Relaxed structures from a DFT study of these cases:
- an O vacancy with added 2 H near the interface of amorphous HfO2 on amorphous In3GaZn2O8
- an O vacancy near the interface of amorphous HfO2 on amorphous In3GaZn2O8

They can include metastable forms and reference structures, such as a clean host or a free molecule. Learned potentials proposed many of the starting structures, and made any amorphous part.

A periodic cell (Ga10H2Hf40In30O159Zn20, charge +1, net moment 1 μB), relaxed in r2SCAN:
261
Lattice="11 0 0 0 11 0 0 0 26.6804" pbc="T T T"
O 4.35 5.74 0.34
In 1.732 9.25 0.261
O 5.077 0.014 0.503
Ga 0.842 4.085 0.739
O 3.48 8.258 0.74
In 9.631 1.839 0.941
O 10.518 5.4 0.92
Zn 5.078 1.881 1.066
O 0.412 7.789 1.138
O 6.995 5.297 1.438
Zn 6.913 7.385 1.406
O 7.421 9.658 1.478
O 8.859 7.339 1.588
In 9.618 9.385 1.797
O 0.581 2.613 1.903
In 4.883 9.51 1.948
O 0.705 10.218 1.904
In 1.892 0.961 1.957
O 1.95 5.047 1.986
In 3.672 6.512 2.127
Zn 7.229 0.427 2.266
In 8.88 5.267 2.337
O 3.574 2.172 2.397
Ga 0.739 6.449 2.405
O 9.242 0.407 2.462
O 6.41 2.277 2.511
Zn 5.903 4.125 2.47
O 9.139 3.207 2.768
O 5.418 7.616 2.77
O 3.147 10.425 2.92
Zn 3.012 3.793 3.278
O 2.118 7.319 3.329
O 4.587 5.028 3.509
O 5.801 10.704 3.536
O 10.524 5.894 3.68
In 1.561 9.252 3.679
Zn 4.271 0.879 3.8
O 10.279 9.089 3.918
Zn 7.734 2.458 3.954
In 10.987 3.419 3.967
O 0.694 1.33 4.262
O 7.893 5.636 4.251
In 9.966 0.153 4.481
In 5.83 6.595 4.651
In 9.287 7.372 4.693
O 1.859 3.958 4.817
O 8.016 0.705 4.918
O 7.349 8.084 5.012
In 6.667 9.952 5.308
O 3.536 1.421 5.456
O 7.045 3.119 5.681
O 9.79 3.707 5.652
O 3.911 6.98 5.665
O 1.896 9.344 5.737
Ga 8.07 4.68 5.876
In 2.747 5.301 6.097
In 1.565 1.231 6.196
O 6.306 5.513 6.393
O 4.784 9.774 6.351
O 10.671 0.07 6.506
Ga 3.402 8.532 6.501
O 10.128 7.733 6.627
Ga 4.282 0.488 6.863
In 7.626 1.429 6.901
Zn 5.486 3.611 6.901
H 0.383 6.369 6.92
Zn 0.354 9.232 6.915
O 7.523 10.358 7.208
O 0.985 5.732 7.376
O 5.59 1.615 7.453
O 3.788 4.29 7.528
O 8.837 5.346 7.485
In 10.501 3.91 7.651
O 2.765 0.383 7.881
O 0.862 2.316 7.907
Ga 9.078 7.1 7.995
O 9.041 2.304 8.09
Zn 6.279 6.104 8.18
O 2.895 8.134 8.243
In 10.317 0.589 8.54
O 7.478 7.585 8.779
O 0.593 9.818 8.797
O 6.321 4.106 8.851
Zn 1.586 6.828 9.027
In 7.045 9.735 9.109
Zn 2.134 1.944 9.348
Zn 5.428 1.312 9.447
O 10.267 7.11 9.471
In 2.774 9.859 9.479
In 4.294 4.452 9.598
O 4.988 10.38 9.626
O 7.298 1.107 9.743
In 7.985 3.293 9.745
O 10.05 4.181 9.767
O 5.208 6.443 9.838
O 9.108 9.96 9.752
O 3.99 2.433 9.901
O 2.604 5.629 10.226
Ga 10.685 8.923 10.173
O 10.438 1.18 10.508
O 2.312 0.452 10.728
Ga 9.814 5.781 10.721
O 1.381 8.03 10.676
In 6.902 7.049 11.006
O 1.642 2.949 11.183
O 8.042 5.343 11.187
In 3.702 7.188 11.168
O 6.692 9.096 11.196
In 8.571 0.54 11.291
H 8.936 7.651 11.495
In 10.61 2.99 11.63
O 3.557 9.168 11.602
Ga 5.174 10.117 11.614
O 8.487 2.711 11.75
Zn 0.79 0.361 11.864
In 3.558 1.901 11.943
O 10.78 9.632 12.002
O 4.046 4.078 12.078
In 2.012 4.762 12.123
O 10.85 5.245 12.15
O 5.441 0.894 12.25
O 5.365 6.76 12.56
In 1.317 8.336 12.797
Zn 8.032 4.211 12.915
In 9.045 8.742 13.01
O 10.781 1.443 13.145
O 2.563 6.586 13.148
O 8.111 10.687 13.085
Ga 4.959 5.093 13.28
O 2.566 0.964 13.549
O 5.21 9.847 13.681
O 6.38 4.095 13.804
O 10.649 7.485 13.798
O 1.158 3.894 13.933
Zn 5.851 8.035 14.027
O 7.694 7.663 14.074
Hf 6.34 0.434 14.257
Zn 3.368 10.356 14.34
O 9.196 4.559 14.405
Hf 10.944 5.584 14.378
Zn 9.745 0.653 14.69
Hf 1.142 1.991 14.713
O 2.225 8.755 14.658
O 4.281 5.297 15.002
O 5.173 1.934 15.101
O 8.042 0.454 15.428
Hf 3.118 7.001 15.371
O 0.462 10.918 15.373
Zn 8.269 6.728 15.597
O 10.397 2.39 15.662
O 4.875 7.98 15.695
Hf 5.793 3.906 15.793
O 1.458 5.915 15.806
O 2.432 2.373 16.219
O 9.98 5.956 16.239
O 5.81 10.758 16.178
O 3.085 10.717 16.282
O 7.456 2.821 16.392
Hf 9.244 3.853 16.437
O 6.908 5.473 16.388
Hf 1.342 9.733 16.697
Hf 4.313 1.198 16.86
O 7.632 7.962 17.055
Hf 5.802 8.947 17.223
O 4.612 3.418 17.348
O 2.472 7.828 17.266
Hf 7.779 0.941 17.352
O 10.782 8.291 17.379
O 0.135 4.12 17.574
Hf 0.633 6.417 17.656
O 9.472 10.703 17.673
Hf 2.022 3.327 17.911
O 9.233 2.107 18.244
O 8.623 4.672 18.205
O 5.925 1.286 18.315
Hf 9.033 8.824 18.35
Hf 7.067 6.033 18.36
O 5.297 7.402 18.443
O 4.477 9.922 18.528
O 7.214 10.046 18.53
O 1.279 10.68 18.478
O 3.346 1.876 18.674
O 2.177 5.199 18.707
O 0.885 2.154 19.121
Hf 10.478 0.583 19.24
O 5.969 4.819 19.341
Hf 10.05 3.701 19.435
Hf 3.605 8.167 19.402
Hf 5.224 3.006 19.45
O 10.677 5.888 19.496
O 8.336 7.205 19.497
O 1.493 7.737 19.745
O 10.007 9.498 20.006
Hf 2.492 0.684 20.105
Hf 5.894 10.717 20.052
O 6.822 2.439 20.496
Hf 1.527 5.794 20.644
O 4.509 1.054 20.731
O 9.814 1.963 20.704
O 8.705 4.519 20.724
O 3.624 6.583 20.66
O 2.712 9.724 20.75
O 5.073 9.046 20.912
O 0.625 0.199 21.01
O 0.481 4.01 21.035
O 4.276 3.7 21.139
Hf 9.292 6.362 21.149
Hf 0.698 9.085 21.204
O 7.324 10.668 21.398
O 2.289 1.939 21.721
O 0.103 6.991 21.879
Hf 7.491 3.483 21.988
Hf 0.304 2.157 22.088
O 8.027 7.624 22.096
Hf 4.4 5.501 22.223
O 6.414 5.204 22.386
O 2.258 5.642 22.538
Hf 3.903 9.139 22.607
Hf 4.146 2.16 22.656
Hf 8.207 9.536 22.676
O 1.961 8.569 22.831
O 10.223 9.405 22.802
O 4.193 0.039 23.115
O 8.865 5.38 23.081
O 6.189 2.364 23.246
O 8.904 2.618 23.27
O 4.803 7.371 23.278
O 4.037 4.062 23.627
O 0.6 0.682 23.722
O 0.442 3.263 23.812
Hf 7.264 6.592 23.809
Hf 1.356 6.868 23.834
O 7.276 8.653 24.273
O 8.621 10.927 24.26
Hf 9.728 4.213 24.54
O 3.215 1.843 24.557
Hf 7.524 1.712 24.676
Hf 10.512 10.253 24.697
O 6.138 0.191 24.912
O 10.937 5.911 24.911
O 3.747 9.201 24.866
O 5.762 5.797 25.006
O 2.808 6.306 25.059
O 0.587 8.502 25.246
Hf 4.131 0.126 25.259
Hf 1.177 1.902 25.264
O 8.049 3.516 25.486
O 8.411 6.271 25.499
Hf 3.869 4.316 25.6
Hf 4.491 7.381 25.6
Hf 7.286 9.901 26.079
O 10.85 0.575 26.201
O 10.604 3.135 26.192
O 9.293 9.153 26.221
O 5.309 3.142 26.33
O 2.178 3.51 26.283
Zn 6.765 4.683 26.311
Hf 10.038 7.118 26.356
O 2.389 0.31 26.502
O 7.926 0.971 26.642
O 6.042 8.299 26.563

A periodic cell (Ga10H2Hf40In30O159Zn20, charge +1, net moment 1 μB), relaxed in r2SCAN:
261
Lattice="11 0 0 0 11 0 0 0 26.6804" pbc="T T T"
O 4.34 5.725 0.327
In 1.725 9.249 0.269
O 5.072 10.992 0.492
Ga 0.839 4.079 0.737
O 3.475 8.246 0.718
In 9.624 1.83 0.935
O 10.514 5.391 0.91
Zn 5.06 1.861 1.064
O 0.402 7.78 1.125
O 6.997 5.285 1.423
Zn 6.902 7.377 1.411
O 7.421 9.645 1.466
O 8.85 7.327 1.552
In 9.616 9.366 1.798
O 0.564 2.605 1.884
In 4.865 9.494 1.948
O 0.702 10.206 1.906
In 1.872 0.959 1.998
O 1.936 5.025 2.009
In 3.663 6.485 2.117
Zn 7.232 0.401 2.279
In 8.877 5.271 2.339
O 3.564 2.173 2.4
Zn 5.913 4.098 2.446
Ga 0.734 6.447 2.403
O 9.245 0.394 2.451
O 6.41 2.249 2.496
O 9.137 3.202 2.752
O 5.397 7.596 2.755
O 3.142 10.415 2.921
Zn 3.022 3.784 3.343
O 2.122 7.323 3.296
O 4.6 5.003 3.478
O 5.798 10.684 3.527
O 10.518 5.899 3.676
In 1.558 9.241 3.694
Zn 4.283 0.872 3.783
Zn 7.746 2.438 3.933
O 10.274 9.068 3.906
In 10.986 3.425 3.955
O 0.718 1.313 4.215
O 7.898 5.617 4.246
In 9.988 0.135 4.475
In 5.793 6.555 4.65
In 9.276 7.363 4.737
O 8.027 0.671 4.891
O 1.85 3.897 4.87
O 7.305 8.054 4.945
In 6.665 9.92 5.298
O 3.561 1.423 5.44
O 7.068 3.091 5.657
O 9.803 3.691 5.651
O 3.875 6.905 5.686
O 1.893 9.289 5.746
Ga 8.095 4.658 5.865
In 1.583 1.317 6.167
In 2.609 5.293 6.233
O 4.774 9.747 6.329
O 6.316 5.466 6.37
O 10.721 0.107 6.486
Ga 3.405 8.483 6.496
O 9.93 7.957 6.647
Ga 4.29 0.465 6.838
Zn 5.487 3.575 6.819
In 7.663 1.403 6.869
Zn 0.349 9.234 6.915
O 7.516 10.34 7.191
O 5.616 1.585 7.426
O 3.824 4.216 7.499
O 8.838 5.37 7.473
O 1.006 5.627 7.524
In 10.591 4.023 7.622
O 2.776 0.403 7.862
O 0.869 2.319 7.925
Ga 9.106 7.112 8.011
O 9.078 2.293 8.05
Zn 6.356 6.053 8.15
O 2.936 8.131 8.259
In 10.392 0.644 8.525
O 7.468 7.569 8.789
O 0.595 9.842 8.807
O 6.377 4.098 8.875
Zn 1.593 6.785 8.949
In 7.053 9.723 9.087
Zn 2.177 1.94 9.325
Zn 5.44 1.29 9.404
In 2.772 9.871 9.442
In 4.326 4.433 9.54
O 10.148 7.159 9.585
O 4.975 10.373 9.624
O 7.309 1.054 9.74
In 8.016 3.188 9.693
O 10.029 4.142 9.759
O 5.222 6.413 9.799
O 9.106 9.918 9.806
O 4.018 2.423 9.89
O 2.666 5.632 10.207
Ga 10.709 8.949 10.203
O 10.437 1.14 10.539
O 1.37 7.993 10.626
O 2.332 0.451 10.73
Ga 9.889 5.719 10.704
In 6.875 7.049 10.941
In 3.754 7.194 11.109
O 1.661 2.93 11.21
O 6.683 9.092 11.163
In 8.567 0.455 11.296
O 8.177 5.556 11.388
In 10.614 2.961 11.601
H 8.785 8.341 11.612
O 3.535 9.152 11.602
Ga 5.168 10.107 11.597
O 8.493 2.716 11.724
Zn 0.815 0.359 11.882
In 3.597 1.9 11.92
In 2.067 4.784 12.05
H 8.968 7.736 12.019
O 4.089 4.067 12.077
O 10.92 5.194 12.142
O 10.831 9.64 12.075
O 5.457 0.885 12.249
O 5.438 6.775 12.57
In 1.421 8.34 12.726
Zn 8.08 4.213 12.915
O 2.64 6.585 13.132
O 10.858 1.481 13.214
O 8.142 10.783 13.161
Ga 5.001 5.1 13.262
O 2.606 0.983 13.564
O 5.227 9.826 13.633
O 10.752 7.445 13.741
O 6.433 4.124 13.809
O 1.31 3.997 13.933
In 9.509 9.189 13.864
Zn 6.018 8.071 13.999
Hf 6.337 0.425 14.243
O 7.909 7.906 14.184
Zn 3.413 10.335 14.347
O 9.321 4.401 14.395
Hf 10.977 5.588 14.366
Hf 1.289 2.184 14.614
O 2.262 8.754 14.627
Zn 9.742 0.835 14.788
O 4.292 5.261 14.982
O 5.197 1.944 15.097
O 10.859 10.181 15.211
Hf 3.145 6.976 15.303
O 8.004 0.437 15.502
Zn 8.256 6.733 15.622
O 4.909 7.941 15.632
O 10.607 2.304 15.749
Hf 5.813 3.899 15.784
O 1.472 5.922 15.803
O 5.652 10.7 16.101
O 2.496 2.48 16.193
O 9.98 5.931 16.198
O 2.834 10.847 16.197
O 7.506 2.834 16.376
Hf 9.316 3.813 16.447
O 6.895 5.492 16.37
Hf 1.246 9.608 16.647
Hf 4.26 1.19 16.82
O 7.607 7.942 17.09
O 2.397 7.879 17.207
Hf 5.771 8.924 17.196
Hf 7.77 0.973 17.398
O 4.647 3.405 17.352
O 10.707 8.229 17.435
O 0.154 4.136 17.578
Hf 0.62 6.397 17.661
O 9.42 10.705 17.728
Hf 2.035 3.337 17.919
O 9.269 2.136 18.205
O 8.64 4.684 18.162
O 5.897 1.267 18.278
Hf 7.063 6.02 18.352
O 5.246 7.387 18.409
Hf 8.983 8.817 18.395
O 1.203 10.64 18.413
O 4.422 9.922 18.475
O 7.159 10.036 18.504
O 3.334 1.857 18.641
O 2.186 5.206 18.702
O 0.894 2.142 19.109
Hf 10.48 0.574 19.232
O 5.974 4.804 19.339
Hf 5.22 2.99 19.436
Hf 10.056 3.706 19.445
Hf 3.59 8.17 19.405
O 10.671 5.874 19.501
O 8.308 7.184 19.515
O 1.488 7.726 19.731
O 9.976 9.481 20.038
Hf 5.863 10.702 20.031
Hf 2.476 0.677 20.082
O 6.83 2.411 20.457
O 4.491 1.049 20.704
O 9.811 1.965 20.69
O 8.686 4.511 20.697
Hf 1.527 5.792 20.651
O 3.615 6.578 20.66
O 2.69 9.725 20.731
O 5.04 9.029 20.871
O 0.615 0.187 20.992
O 0.484 4.001 21.028
O 4.271 3.688 21.123
Hf 9.285 6.347 21.161
Hf 0.685 9.074 21.201
O 7.293 10.636 21.373
O 2.28 1.923 21.701
O 0.103 6.982 21.872
Hf 7.483 3.461 21.967
Hf 0.296 2.143 22.09
O 8.022 7.616 22.092
Hf 4.399 5.49 22.218
O 6.413 5.185 22.375
O 2.255 5.634 22.537
Hf 4.136 2.147 22.646
Hf 3.895 9.125 22.605
Hf 8.205 9.53 22.662
O 1.96 8.56 22.819
O 10.223 9.39 22.8
O 4.186 0.028 23.096
O 8.863 5.369 23.06
O 6.183 2.344 23.213
O 8.899 2.61 23.247
O 4.814 7.363 23.256
O 4.034 4.046 23.614
O 0.593 0.675 23.713
O 0.438 3.254 23.8
Hf 7.255 6.584 23.801
Hf 1.351 6.862 23.838
O 8.619 10.924 24.234
O 7.274 8.649 24.257
O 3.209 1.832 24.544
Hf 9.723 4.203 24.532
Hf 7.518 1.697 24.662
Hf 10.506 10.242 24.695
O 3.753 9.189 24.842
O 6.13 0.184 24.9
O 10.931 5.9 24.9
O 5.752 5.783 24.993
O 2.808 6.297 25.045
O 0.589 8.495 25.238
Hf 4.123 0.114 25.253
Hf 1.172 1.889 25.265
O 8.034 3.508 25.458
O 8.407 6.253 25.476
Hf 3.866 4.301 25.59
Hf 4.487 7.372 25.6
Hf 7.279 9.893 26.074
O 10.846 0.562 26.194
O 10.594 3.123 26.176
O 9.286 9.144 26.202
O 5.3 3.123 26.324
O 2.168 3.51 26.269
Zn 6.762 4.673 26.3
Hf 10.028 7.109 26.349
O 2.385 0.305 26.494
O 6.047 8.279 26.546
O 7.929 0.96 26.616

A periodic cell (Ga10H2Hf40In30O159Zn20, charge +2), relaxed in r2SCAN:
261
Lattice="11 0 0 0 11 0 0 0 26.6804" pbc="T T T"
O 4.343 5.737 0.336
In 1.723 9.25 0.257
O 5.036 0.039 0.535
Ga 0.849 4.081 0.749
O 3.471 8.266 0.738
O 10.511 5.398 0.917
In 9.638 1.838 0.953
Zn 5.03 1.91 1.073
O 0.397 7.796 1.144
O 6.991 5.316 1.425
Zn 6.914 7.411 1.43
O 7.415 9.65 1.469
O 8.855 7.354 1.706
In 9.62 9.417 1.779
O 0.574 2.62 1.93
O 0.708 10.232 1.902
In 1.895 0.967 1.951
O 1.934 5.042 2.013
In 4.859 9.519 1.959
In 3.647 6.514 2.107
Zn 7.204 0.457 2.169
In 8.866 5.236 2.321
O 3.545 2.202 2.419
Zn 5.892 4.143 2.439
Ga 0.725 6.453 2.407
O 9.217 0.419 2.481
O 6.384 2.296 2.519
O 9.12 3.192 2.794
O 5.38 7.623 2.767
O 3.131 10.437 2.956
O 2.104 7.335 3.316
Zn 3.004 3.815 3.353
O 4.579 5.036 3.487
O 5.807 10.736 3.519
O 10.51 5.873 3.664
In 1.54 9.257 3.691
Zn 4.277 0.902 3.789
O 10.273 9.127 3.89
Zn 7.694 2.421 3.973
In 10.976 3.445 3.971
O 7.868 5.621 4.24
O 0.647 1.341 4.288
In 9.932 0.161 4.509
In 9.205 7.396 4.523
In 5.757 6.586 4.638
O 1.837 3.968 4.886
O 8.014 0.729 4.986
O 7.263 8.084 4.968
In 6.646 9.975 5.295
O 3.508 1.456 5.429
O 7.042 3.108 5.712
O 9.812 3.735 5.668
O 3.846 6.952 5.708
O 1.81 9.276 5.771
Ga 8.068 4.655 5.855
In 1.539 1.271 6.19
In 2.594 5.343 6.242
O 4.723 9.785 6.305
O 6.274 5.534 6.366
O 9.805 7.924 6.465
Ga 3.355 8.528 6.499
O 10.665 0.068 6.552
Ga 4.261 0.508 6.818
Zn 5.472 3.625 6.901
Zn 0.231 9.166 6.916
In 7.626 1.45 7.014
O 7.448 10.366 7.191
O 5.549 1.632 7.434
O 8.732 5.32 7.489
In 10.619 4.062 7.609
O 3.844 4.413 7.594
O 0.99 5.75 7.564
Ga 8.7 7.165 7.675
O 2.731 0.402 7.821
O 0.863 2.34 7.907
O 9.074 2.404 8.14
Zn 6.012 6.154 8.107
O 2.98 8.135 8.297
H 10.705 6.814 8.527
In 10.345 0.631 8.551
O 7.253 7.658 8.662
O 0.61 9.703 8.845
O 6.325 4.086 8.856
Zn 1.847 6.71 9.017
O 9.963 7.159 9.081
In 6.976 9.791 9.112
Zn 5.446 1.364 9.445
Zn 2.112 1.991 9.362
In 2.767 9.936 9.388
O 7.266 0.942 9.605
In 8.173 3.72 9.623
In 4.344 4.41 9.68
O 10.281 4.366 9.744
O 9.088 9.984 9.738
O 4.88 10.418 9.657
O 3.977 2.416 9.896
O 5.287 6.372 9.901
Ga 10.561 8.911 10.174
O 2.728 5.656 10.363
O 10.457 1.187 10.512
O 2.299 0.471 10.704
Ga 10.204 5.983 10.755
O 0.643 7.382 10.764
In 7.035 7.076 10.926
O 8.333 5.518 11.145
O 6.533 9.046 11.145
In 8.511 0.67 11.216
O 1.69 2.964 11.206
In 3.909 7.127 11.293
H 8.998 7.905 11.38
O 3.289 9.052 11.492
O 8.481 2.835 11.558
In 10.636 3.023 11.578
Ga 5.039 10.093 11.587
Zn 0.815 0.395 11.911
In 3.555 1.884 11.944
O 10.933 9.636 11.99
O 4.12 4.046 12.1
O 5.413 0.863 12.222
In 2.083 4.732 12.223
O 10.914 5.119 12.255
O 5.547 6.701 12.587
In 1.356 8.249 12.75
Zn 8.126 4.27 12.858
In 9.15 8.833 13.032
O 8.097 10.728 12.988
O 10.759 1.515 13.14
O 2.678 6.587 13.158
Ga 5.064 5.045 13.297
O 2.529 0.924 13.522
O 5.118 9.795 13.581
O 6.489 4.045 13.784
O 10.673 7.438 13.763
O 1.256 3.885 14.031
Zn 5.924 8.051 14.017
O 7.784 7.782 14.098
Hf 6.318 0.385 14.222
O 9.22 4.548 14.416
Hf 10.976 5.554 14.415
Zn 3.322 10.326 14.356
Zn 9.731 0.7 14.686
Hf 1.148 1.975 14.734
O 2.217 8.706 14.666
O 4.346 5.271 14.995
O 5.2 1.905 15.066
O 0.445 10.898 15.348
O 8.026 0.405 15.395
Hf 3.162 6.989 15.393
Zn 8.308 6.74 15.58
O 10.404 2.378 15.684
O 4.925 7.957 15.667
Hf 5.846 3.869 15.779
O 1.494 5.917 15.83
O 5.768 10.694 16.106
O 2.456 2.346 16.227
O 10 5.948 16.259
O 3.066 10.71 16.277
O 7.489 2.779 16.387
O 6.987 5.428 16.364
Hf 9.245 3.855 16.451
Hf 1.327 9.717 16.686
Hf 4.324 1.179 16.842
O 7.646 7.925 17.06
Hf 5.82 8.924 17.22
Hf 7.809 0.916 17.339
O 4.669 3.377 17.324
O 2.516 7.829 17.285
O 10.8 8.272 17.377
O 0.141 4.101 17.581
Hf 0.654 6.404 17.677
O 9.497 10.676 17.658
Hf 2.021 3.304 17.915
O 8.631 4.641 18.228
O 5.948 1.251 18.286
O 9.242 2.073 18.26
Hf 7.084 6.014 18.347
Hf 9.045 8.801 18.346
O 5.302 7.373 18.421
O 4.494 9.902 18.516
O 7.229 10.025 18.503
O 1.284 10.662 18.47
O 3.366 1.863 18.666
O 2.192 5.171 18.712
O 0.897 2.13 19.125
Hf 10.487 0.556 19.245
O 5.982 4.798 19.324
Hf 5.244 2.982 19.436
Hf 10.061 3.674 19.449
Hf 3.604 8.143 19.376
O 10.685 5.861 19.505
O 8.346 7.18 19.496
O 1.491 7.708 19.73
O 10.014 9.479 20.002
Hf 5.908 10.697 20.041
Hf 2.508 0.661 20.092
O 6.834 2.414 20.49
Hf 1.536 5.771 20.649
O 4.524 1.03 20.721
O 9.832 1.939 20.717
O 3.629 6.57 20.654
O 2.722 9.695 20.732
O 8.728 4.493 20.751
O 5.09 9.036 20.907
O 0.644 0.174 21.009
O 0.503 3.984 21.039
O 4.301 3.681 21.133
Hf 9.297 6.345 21.154
Hf 0.708 9.064 21.197
O 7.351 10.654 21.375
O 2.308 1.916 21.712
O 0.11 6.976 21.881
Hf 7.487 3.46 21.988
Hf 0.328 2.134 22.087
O 8.032 7.614 22.097
Hf 4.411 5.486 22.213
O 6.425 5.192 22.384
O 2.269 5.632 22.541
Hf 3.913 9.129 22.594
Hf 4.155 2.144 22.651
Hf 8.213 9.527 22.669
O 1.968 8.559 22.826
O 10.226 9.4 22.802
O 4.207 0.026 23.116
O 8.871 5.382 23.105
O 6.194 2.346 23.258
O 8.893 2.61 23.287
O 4.806 7.363 23.276
O 4.042 4.048 23.619
O 0.611 0.666 23.729
O 0.443 3.245 23.815
Hf 7.266 6.585 23.809
Hf 1.359 6.861 23.828
O 7.276 8.645 24.269
O 8.614 10.916 24.275
Hf 9.735 4.193 24.54
O 3.217 1.833 24.557
Hf 7.52 1.709 24.697
Hf 10.513 10.247 24.693
O 6.136 0.184 24.943
O 10.934 5.908 24.912
O 3.742 9.196 24.866
O 5.758 5.789 25
O 2.806 6.296 25.06
O 0.585 8.495 25.247
Hf 4.129 0.118 25.262
Hf 1.182 1.893 25.27
O 8.066 3.506 25.514
O 8.397 6.29 25.528
Hf 3.868 4.312 25.591
Hf 4.489 7.377 25.592
Hf 7.292 9.874 26.067
O 10.841 0.569 26.206
O 10.618 3.129 26.206
O 9.297 9.137 26.235
O 5.314 3.148 26.333
O 2.187 3.499 26.298
Zn 6.773 4.694 26.3
Hf 10.047 7.103 26.355
O 2.38 0.313 26.506
O 6.037 8.292 26.563
O 7.92 0.963 26.675
